Relaxed crystal structures

MgIn3Ru4O16 (P2), relaxed in r2SCAN:
{"group": "P2", "cell": {"a": 9.342, "b": 5.705, "c": 5.148, "beta": 92.77}, "sites": [["Mg", "1a", 0, 0.6668, 0], ["In", "1c", 0.5, 0.6768, 0], ["In", "1b", 0, 0.3383, 0.5], ["In", "1d", 0.5, 0.3237, 0.5], ["Ru", "2e", 0.2467, 0.1528, 0.0001], ["Ru", "2e", 0.2441, 0.8442, 0.504], ["O", "2e", 0.8584, 0.1061, 0.684], ["O", "2e", 0.3583, 0.1004, 0.6948], ["O", "2e", 0.1387, 0.8894, 0.8148], ["O", "2e", 0.6437, 0.8988, 0.8045], ["O", "2e", 0.8781, 0.3759, 0.141], ["O", "2e", 0.3762, 0.3747, 0.1464], ["O", "2e", 0.1183, 0.6351, 0.3463], ["O", "2e", 0.6252, 0.6244, 0.3531]]}

Co2In2GeO8 (C2/m), relaxed in r2SCAN:
{"group": "C2/m", "cell": {"a": 10.407, "b": 5.775, "c": 4.861, "beta": 110.13}, "sites": [["Ge", "2a", 0, 0, 0], ["Co", "4h", 0, 0.2551, 0.5], ["In", "4i", 0.2795, 0, 0.8298], ["O", "4i", 0.1005, 0, 0.4086], ["O", "4i", 0.392, 0, 0.5501], ["O", "8j", 0.1113, 0.2218, 0.9027]]}

In2Ir2O7(OH) (P1), relaxed in r2SCAN:
{"group": "P1", "cell": {"a": 5.586, "b": 4.877, "c": 5.462, "alpha": 89.73, "beta": 107.43, "gamma": 90.78}, "sites": [["In", "1a", 0, 0, 0], ["In", "1a", -0.0093, 0.5096, 0.5112], ["Ir", "1a", 0.5009, 0.0035, 0.5066], ["Ir", "1a", 0.5001, 0.5047, 0.0053], ["O", "1a", 0.1353, 0.1345, 0.3942], ["O", "1a", 0.8424, 0.6561, 0.13], ["O", "1a", 0.8585, 0.8795, 0.6147], ["O", "1a", 0.158, 0.3527, 0.8841], ["O", "1a", 0.3768, 0.6996, 0.6723], ["O", "1a", 0.6242, 0.2035, 0.8391], ["O", "1a", 0.6203, 0.3099, 0.3389], ["O", "1a", 0.3758, 0.8062, 0.1723], ["H", "1a", 0.0302, 0.0228, 0.4862]]}
